Relaxed crystal structures

SrNb2O4 (Pmmn), no spin, relaxed in r2SCAN:
{"group": "Pmmn", "origin": 2, "cell": {"a": 5.879, "b": 12.546, "c": 5.089}, "sites": [["Sr", "4e", 0.25, 0.0046, 0.1993], ["Nb", "2a", 0.25, 0.25, 0.8388], ["Nb", "2b", 0.25, 0.75, 0.1594], ["Nb", "4f", 0.5014, 0.25, 0.3424], ["O", "4e", 0.25, 0.1476, 0.5108], ["O", "4e", 0.25, 0.6477, 0.4932], ["O", "8g", 0.0017, 0.6445, 0.9939]]}
